Relaxed structures: P63/mmc BN(0001) on P-3m1 CaCd2As2(0001)

13 cells of BN(0001) on 4 of CaCd2As2(0001), with [52-70] along [11-20]; the film is strained by −2.5% and −2.5% in the plane and −1.5% along its normal. The learned potential PET-MAD placed the film on the substrate, for up to three pairs of terminations. DFT then relaxed up to 6 Å on each side of the interface, with the rest of the substrate held and the rest of the film rigid, and the same atoms of each slab alone.

The interface (32 As, 78 B, 16 Ca, 32 Cd and 78 N atoms), relaxed in r2SCAN+rVV10:
236
Lattice="8.7953 0 0 -4.3977 7.617 0 0 0 60.48" pbc="T T F"
Cd 2.197 1.271 7.394
Cd 6.595 1.271 7.394
Cd -0.002 5.08 7.394
Cd 4.396 5.08 7.394
As -0.004 2.54 7.964
As 4.393 2.54 7.964
As -2.203 6.349 7.964
As 2.194 6.349 7.964
Ca 0.002 0.005 9.768
Ca 4.4 0.005 9.768
Ca -2.197 3.813 9.768
Ca 2.201 3.813 9.768
As 2.198 1.27 11.45
As 6.596 1.27 11.45
As -0.001 5.078 11.45
As 4.397 5.078 11.45
Cd 0 2.539 12.361
Cd 4.398 2.539 12.361
Cd -2.199 6.348 12.361
Cd 2.199 6.348 12.361
Cd 2.199 1.27 14.268
Cd 6.597 1.27 14.268
Cd 0 5.078 14.268
Cd 4.398 5.078 14.268
As 0 2.539 15.205
As 4.398 2.539 15.205
As -2.199 6.348 15.205
As 2.199 6.348 15.205
Ca 0 0 16.892
Ca 4.398 0 16.892
Ca -2.199 3.808 16.892
Ca 2.199 3.808 16.892
As 2.199 1.27 18.578
As 6.597 1.27 18.578
As 0 5.078 18.578
As 4.398 5.078 18.578
Cd 0 2.539 19.516
Cd 4.398 2.539 19.516
Cd -2.199 6.348 19.516
Cd 2.199 6.348 19.516
Cd 2.199 1.27 21.422
Cd 6.597 1.27 21.422
Cd 0 5.078 21.422
Cd 4.398 5.078 21.422
As 0 2.539 22.36
As 4.398 2.539 22.36
As -2.199 6.348 22.36
As 2.199 6.348 22.36
Ca 0 0 24.047
Ca 4.398 0 24.047
Ca -2.199 3.808 24.047
Ca 2.199 3.808 24.047
As 2.199 1.27 25.733
As 6.597 1.27 25.733
As 0 5.078 25.733
As 4.398 5.078 25.733
Cd 0 2.539 26.671
Cd 4.398 2.539 26.671
Cd -2.199 6.348 26.671
Cd 2.199 6.348 26.671
Cd 2.199 1.27 28.578
Cd 6.597 1.27 28.578
Cd 0 5.078 28.578
Cd 4.398 5.078 28.578
As 0.003 2.537 29.504
As 4.402 2.537 29.504
As -2.195 6.345 29.5
As 2.203 6.346 29.505
Ca -2.202 3.816 31.186
Ca 2.196 3.809 31.182
Ca -4.394 7.614 31.186
Ca -0.009 7.615 31.186
As 2.196 1.271 32.979
As 6.591 1.271 32.986
As -0.023 5.084 32.98
As 4.392 5.087 32.983
Cd 0.001 2.542 33.582
Cd 4.394 2.545 33.584
Cd 2.186 6.342 33.579
Cd -2.21 6.355 33.653
N -2.26 6.436 36.532
N 0.444 0.576 36.73
N 5.859 4.093 36.75
B -1.921 5.066 36.685
B -3.618 6.827 36.675
N 0.108 7.023 36.715
B -1.243 7.417 36.669
B 5.52 0.382 36.795
B 7.888 0.968 36.807
N 2.812 1.159 36.796
B 1.461 1.552 36.763
N 5.181 1.75 36.828
B 3.826 2.136 36.826
N -1.244 2.336 36.842
B 6.198 2.727 36.812
N 1.121 2.92 36.806
B -0.232 3.316 36.826
N 3.49 3.505 36.819
B 2.137 3.897 36.806
B 4.505 4.484 36.772
N -0.572 4.683 36.798
N 1.8 5.265 36.801
B 0.445 5.655 36.753
N 4.171 5.851 36.796
B 2.818 6.24 36.822
N 2.476 7.607 36.837
N -1.975 5.087 40.048
B -2.314 6.454 40.047
N -1.298 7.43 40.044
B 6.821 0.009 40.079
N 5.468 0.4 40.076
B 0.393 0.596 40.068
N 7.835 0.986 40.083
B 2.76 1.18 40.062
N 1.408 1.572 40.071
B 5.128 1.767 40.079
N 3.775 2.156 40.078
B -1.299 2.353 40.081
N 6.144 2.743 40.081
B 1.07 2.939 40.082
N -0.283 3.33 40.08
B 3.437 3.523 40.083
N 2.085 3.915 40.089
B 5.805 4.111 40.068
N 4.452 4.5 40.076
B -0.622 4.697 40.063
B 1.747 5.282 40.081
N 0.394 5.673 40.067
B 4.115 5.868 40.069
N 2.762 6.259 40.08
N -3.666 6.846 40.052
B 0.055 7.04 40.061
N 6.843 0.001 43.356
B 5.49 0.392 43.356
N 0.415 0.587 43.356
B 7.858 0.978 43.356
N 2.783 1.173 43.356
B 1.43 1.564 43.356
N 5.151 1.759 43.356
B 3.798 2.15 43.356
N -1.276 2.345 43.356
B 6.166 2.736 43.356
N 1.092 2.931 43.356
B -0.261 3.321 43.356
N 3.46 3.517 43.356
B 2.107 3.908 43.356
N 5.828 4.103 43.356
B 4.475 4.493 43.356
N -0.599 4.689 43.356
B -1.953 5.079 43.356
N 1.769 5.275 43.356
B 0.415 5.665 43.356
N 4.137 5.861 43.356
B 2.783 6.251 43.356
N -2.291 6.447 43.356
B -3.644 6.837 43.356
N 0.077 7.032 43.356
B -1.276 7.423 43.356
B 6.843 0.001 46.543
N 5.49 0.392 46.543
B 0.415 0.587 46.543
N 7.858 0.978 46.543
B 2.783 1.173 46.543
N 1.43 1.564 46.543
B 5.151 1.759 46.543
N 3.798 2.15 46.543
B -1.276 2.345 46.543
N 6.166 2.736 46.543
B 1.092 2.931 46.543
N -0.261 3.321 46.543
B 3.46 3.517 46.543
N 2.107 3.908 46.543
B 5.828 4.103 46.543
N 4.475 4.493 46.543
B -0.599 4.689 46.543
N -1.953 5.079 46.543
B 1.769 5.275 46.543
N 0.415 5.665 46.543
B 4.137 5.861 46.543
N 2.783 6.251 46.543
B -2.291 6.447 46.543
N -3.644 6.837 46.543
B 0.077 7.032 46.543
N -1.276 7.423 46.543
B 5.5 0.378 49.818
N 0.425 0.573 49.818
B 7.868 0.964 49.818
N 2.793 1.159 49.818
B 1.44 1.55 49.818
N 5.161 1.745 49.818
B 3.808 2.136 49.818
N -1.266 2.331 49.818
B 6.176 2.722 49.818
N 1.102 2.917 49.818
B -0.251 3.308 49.818
N 3.47 3.503 49.818
B 2.117 3.894 49.818
N 5.838 4.089 49.818
B 4.485 4.48 49.818
N -0.59 4.675 49.818
B -1.942 5.066 49.818
N 1.778 5.261 49.818
B 0.426 5.652 49.818
N 4.146 5.847 49.818
B 2.794 6.237 49.818
N -2.281 6.433 49.818
B -3.634 6.823 49.818
N 0.087 7.019 49.818
B -1.266 7.409 49.818
N 2.455 7.604 49.818
B 6.839 0.016 53.098
N 5.486 0.406 53.094
B 0.412 0.602 53.098
N 7.854 0.992 53.094
B 2.78 1.188 53.098
N 1.427 1.578 53.094
B 5.148 1.774 53.098
N 3.795 2.164 53.094
B -1.279 2.359 53.098
N 6.163 2.75 53.094
B 1.089 2.945 53.098
N -0.264 3.336 53.094
B 3.457 3.531 53.098
N 2.104 3.922 53.094
B 5.825 4.117 53.098
N 4.472 4.508 53.094
B -0.603 4.703 53.098
N -1.956 5.094 53.094
B 1.765 5.289 53.098
N 0.412 5.68 53.094
B 4.133 5.875 53.098
N 2.78 6.266 53.094
B -2.294 6.461 53.098
N -3.647 6.851 53.094
B 0.074 7.047 53.098
N -1.279 7.437 53.094

The strained slab of P63/mmc BN(0001) alone (78 B and 78 N atoms), relaxed in r2SCAN+rVV10:
156
Lattice="8.7953 0 0 -4.3977 7.617 0 0 0 30.24" pbc="T T F"
N 6.788 0.066 6.979
B 5.435 0.456 6.978
N 0.36 0.651 6.978
B 7.803 1.042 6.981
N 2.728 1.238 6.97
B 1.375 1.628 6.975
N 5.096 1.824 6.973
B 3.743 2.214 6.973
N -1.331 2.409 6.975
B 6.111 2.8 6.978
N 1.037 2.995 6.967
B -0.316 3.386 6.974
N 3.405 3.581 6.969
B 2.052 3.972 6.971
N 5.773 4.167 6.975
B 4.42 4.558 6.977
N -0.655 4.753 6.971
B -2.007 5.144 6.978
N 1.713 5.339 6.97
B 0.36 5.73 6.974
N 4.081 5.925 6.978
B 2.728 6.316 6.979
N -2.346 6.511 6.976
B -3.699 6.901 6.981
N 0.022 7.097 6.973
B -1.331 7.487 6.976
B 6.776 0.047 10.263
N 5.423 0.438 10.262
B 0.348 0.633 10.263
N 7.791 1.024 10.264
B 2.716 1.219 10.261
N 1.363 1.61 10.261
B 5.084 1.805 10.262
N 3.731 2.196 10.26
B -1.343 2.391 10.262
N 6.099 2.782 10.262
B 1.025 2.977 10.26
N -0.328 3.368 10.26
B 3.393 3.563 10.26
N 2.04 3.953 10.258
B 5.761 4.149 10.262
N 4.408 4.539 10.261
B -0.666 4.735 10.26
N -2.02 5.125 10.262
B 1.702 5.321 10.26
N 0.349 5.711 10.26
B 4.07 5.906 10.263
N 2.716 6.297 10.263
B -2.358 6.492 10.263
N -3.711 6.883 10.264
B 0.01 7.078 10.261
N -1.343 7.469 10.261
N 6.785 0.065 13.534
B 5.432 0.455 13.534
N 0.358 0.651 13.534
B 7.8 1.041 13.534
N 2.726 1.237 13.534
B 1.373 1.627 13.534
N 5.094 1.823 13.534
B 3.741 2.213 13.534
N -1.334 2.408 13.534
B 6.109 2.799 13.534
N 1.034 2.994 13.534
B -0.319 3.385 13.534
N 3.402 3.58 13.534
B 2.049 3.971 13.534
N 5.77 4.166 13.534
B 4.417 4.557 13.534
N -0.657 4.752 13.534
B -2.01 5.143 13.534
N 1.711 5.338 13.534
B 0.358 5.729 13.534
N 4.079 5.924 13.534
B 2.726 6.315 13.534
N -2.349 6.51 13.534
B -3.702 6.901 13.534
N 0.02 7.096 13.534
B -1.334 7.486 13.534
B 6.785 0.065 16.72
N 5.432 0.455 16.72
B 0.358 0.651 16.72
N 7.8 1.041 16.72
B 2.726 1.237 16.72
N 1.373 1.627 16.72
B 5.094 1.823 16.72
N 3.741 2.213 16.72
B -1.334 2.408 16.72
N 6.109 2.799 16.72
B 1.034 2.994 16.72
N -0.319 3.385 16.72
B 3.402 3.58 16.72
N 2.049 3.971 16.72
B 5.77 4.166 16.72
N 4.417 4.557 16.72
B -0.657 4.752 16.72
N -2.01 5.143 16.72
B 1.711 5.338 16.72
N 0.358 5.729 16.72
B 4.079 5.924 16.72
N 2.726 6.315 16.72
B -2.349 6.51 16.72
N -3.702 6.901 16.72
B 0.02 7.096 16.72
N -1.334 7.486 16.72
N 6.795 0.051 19.996
B 5.442 0.442 19.995
N 0.367 0.637 19.996
B 7.81 1.028 19.995
N 2.735 1.223 19.996
B 1.383 1.613 19.995
N 5.103 1.809 19.996
B 3.751 2.199 19.995
N -1.324 2.394 19.996
B 6.119 2.785 19.995
N 1.044 2.98 19.996
B -0.309 3.371 19.995
N 3.412 3.566 19.996
B 2.059 3.957 19.995
N 5.78 4.152 19.996
B 4.427 4.543 19.995
N -0.647 4.738 19.996
B -2 5.129 19.995
N 1.721 5.324 19.996
B 0.368 5.715 19.995
N 4.089 5.91 19.996
B 2.736 6.301 19.995
N -2.339 6.496 19.996
B -3.691 6.887 19.995
N 0.029 7.082 19.996
B -1.323 7.473 19.995
B 6.782 0.079 23.276
N 5.429 0.47 23.272
B 0.355 0.665 23.276
N 7.797 1.056 23.272
B 2.722 1.251 23.276
N 1.369 1.641 23.272
B 5.09 1.837 23.276
N 3.737 2.227 23.272
B -1.337 2.423 23.276
N 6.105 2.813 23.272
B 1.031 3.009 23.276
N -0.322 3.399 23.272
B 3.399 3.595 23.276
N 2.046 3.985 23.272
B 5.767 4.181 23.276
N 4.414 4.571 23.272
B -0.66 4.766 23.276
N -2.014 5.157 23.272
B 1.708 5.352 23.276
N 0.355 5.743 23.272
B 4.076 5.938 23.276
N 2.723 6.329 23.272
B -2.352 6.524 23.276
N -3.705 6.915 23.272
B 0.016 7.11 23.276
N -1.337 7.501 23.272
